Relaxed surfaces of YS2 (P4/nmm)

Miller indices refer to the conventional cell with roughly a = 3.8 Å, c = 7.8 Å. A slab's termination, or an adsorbate's site, needn't be the most stable one. Unless it was free, the lattice is the bulk crystal's, which may come from another functional.

A (111) slab (20 S and 10 Y atoms), relaxed in r2SCAN+rVV10:
30
Lattice="5.4468 0 0 2.7234 8.3692 0 0 0 26.7664" pbc="T T F"
Y 5.447 1.634 7.895
S 2.723 2.361 7.858
S 4.019 7.538 7.997
S 6.875 7.538 7.997
S 5.447 4.287 8.637
Y 2.723 5.052 8.876
Y 2.723 0.538 10.093
S 5.447 1.295 10.52
S 2.723 3.304 11.122
S 4.083 6.466 11.072
S 6.811 6.466 11.072
Y 5.447 3.944 11.316
Y 2.723 8.263 12.882
S 2.723 0.522 13.03
S 4.091 5.711 13.383
S 6.803 5.711 13.383
S 5.447 2.53 13.737
Y 2.723 3.158 13.885
Y 5.447 7.477 15.45
S 2.723 8.118 15.644
S 4.083 4.955 15.695
S 6.811 4.955 15.695
S 2.723 1.757 16.246
Y 5.447 2.514 16.673
Y 2.723 6.369 17.891
S 5.447 7.134 18.129
S 1.428 3.883 18.769
S 4.019 3.883 18.769
S 5.447 0.691 18.908
Y 2.723 1.418 18.872

A (110) slab (20 S and 10 Y atoms), relaxed in r2SCAN+rVV10 with the first 8 atoms held:
30
Lattice="5.4468 0 0 0 7.9137 0 0 0 28.9171" pbc="T T F"
S 1.362 0 13.097
S 4.085 0 13.097
Y 2.723 2.166 14.459
S 0 2.912 14.459
S 2.723 5.002 14.459
Y 0 5.748 14.459
S 1.362 0 15.82
S 4.085 0 15.82
S 1.362 0 8.043
S 5.421 2.931 9.016
S 2.749 4.982 9.016
Y 2.723 2.272 9.16
Y 0.001 5.642 9.16
S 1.362 0 10.134
S 4.085 0 10.27
Y 0 2.143 11.722
Y 2.724 5.771 11.722
S 2.717 2.911 11.769
S 0.007 5.003 11.769
S 2.717 2.911 17.148
S 0.007 5.003 17.148
Y 0 2.143 17.195
Y 2.724 5.771 17.195
S 4.085 0 18.647
S 1.362 0 18.783
Y 2.723 2.272 19.757
Y 0.001 5.642 19.757
S 5.421 2.931 19.901
S 2.749 4.982 19.901
S 1.362 0 20.874

A (100) slab (32 S and 16 Y atoms), relaxed in r2SCAN+rVV10 with the first 18 atoms held:
48
Lattice="7.703 0 0 3.8515 7.9137 0 0 0 30.706" pbc="T T F"
S 2.889 0 13.427
S 6.74 0 13.427
Y 4.814 2.166 13.427
Y 8.666 2.166 13.427
S 4.814 5.002 13.427
S 8.666 5.002 13.427
S 0.963 0 15.353
S 4.814 0 15.353
S 2.889 2.912 15.353
S 6.74 2.912 15.353
Y 2.889 5.748 15.353
Y 6.74 5.748 15.353
S 2.889 0 17.279
S 6.74 0 17.279
Y 4.814 2.166 17.279
Y 8.666 2.166 17.279
S 4.814 5.002 17.279
S 8.666 5.002 17.279
S 5.389 0.209 7.334
S 2.794 2.971 7.635
Y 2.8 5.6 7.963
S 6.864 0.363 8.827
Y 4.67 2.049 9.543
S 2.572 0.015 9.617
Y 8.769 2.389 9.58
S 4.779 4.933 9.59
S 8.676 5.137 9.68
S 1.048 0.063 11.118
S 2.909 2.883 11.547
S 6.738 2.939 11.45
Y 6.748 5.785 11.471
Y 2.964 5.694 11.554
S 8.992 7.91 11.726
S 5.14 7.91 18.98
S 6.761 2.883 19.159
Y 6.815 5.694 19.152
Y 2.896 5.785 19.235
S 2.886 2.939 19.256
S 4.899 0.063 19.588
S 4.825 5.137 21.026
S 6.424 0.015 21.089
Y 4.917 2.389 21.126
S 8.631 4.933 21.116
Y 8.521 2.049 21.163
S 3.012 0.363 21.879
Y 6.652 5.6 22.743
S 6.645 2.971 23.071
S 1.538 0.209 23.372

A (211) slab (28 S and 14 Y atoms), relaxed in r2SCAN+rVV10 with the first 16 atoms held:
42
Lattice="8.6122 0 0 -3.4449 8.099 0 0 0 27.3036" pbc="T T F"
Y 5.598 4.039 11.619
Y -0.431 7.723 11.699
S 1.292 1.923 12.08
S -0.431 4.951 12.302
S 2.153 7.177 12.699
S 3.875 2.106 12.921
Y 2.153 4.406 13.302
Y 4.737 8.089 13.382
S 6.459 2.289 13.763
S 4.737 5.318 13.985
S -1.292 7.543 14.382
S 0.431 2.473 14.604
Y -1.292 4.772 14.985
Y 4.737 0.356 15.065
S 3.014 2.656 15.446
S 1.292 5.684 15.668
S 3.965 6.259 7.5
Y 4.045 3.769 8.307
S 2.535 1.474 8.449
Y -2.293 6.969 8.596
S 7.814 1.242 8.903
S 6.472 4.269 8.962
S 0.319 6.307 9.283
S 4.317 1.394 9.638
Y 2.807 7.251 9.846
Y 0.377 3.553 10.091
S 2.99 4.56 10.569
S 7.085 1.607 10.871
S 5.563 6.843 11.059
S 3.801 8.024 16.104
S 4.944 2.903 16.264
Y 1.278 0.757 16.67
Y 3.824 5.418 17
S -0.565 2.954 17.319
S -2.186 6.073 17.312
S 3.678 0.137 17.662
Y 0.381 5.554 18.233
Y 6.035 1.15 18.322
S 2.224 3.175 18.338
S 4.127 3.375 18.959
S 2.721 6.67 19.128
S -1.042 3.256 19.389

A (001) slab (8 S and 4 Y atoms), relaxed in r2SCAN+rVV10:
12
Lattice="3.8515 0 0 0 3.8515 0 0 0 29.0369" pbc="T T F"
S 2.889 2.889 7.563
Y 0.963 0.963 8.41
S 2.889 0.963 10.557
S 0.963 2.889 10.557
Y 2.889 2.889 12.727
S 0.963 0.963 13.473
S 2.889 2.889 15.564
Y 0.963 0.963 16.31
S 2.889 0.963 18.48
S 0.963 2.889 18.48
Y 2.889 2.889 20.626
S 0.963 0.963 21.474
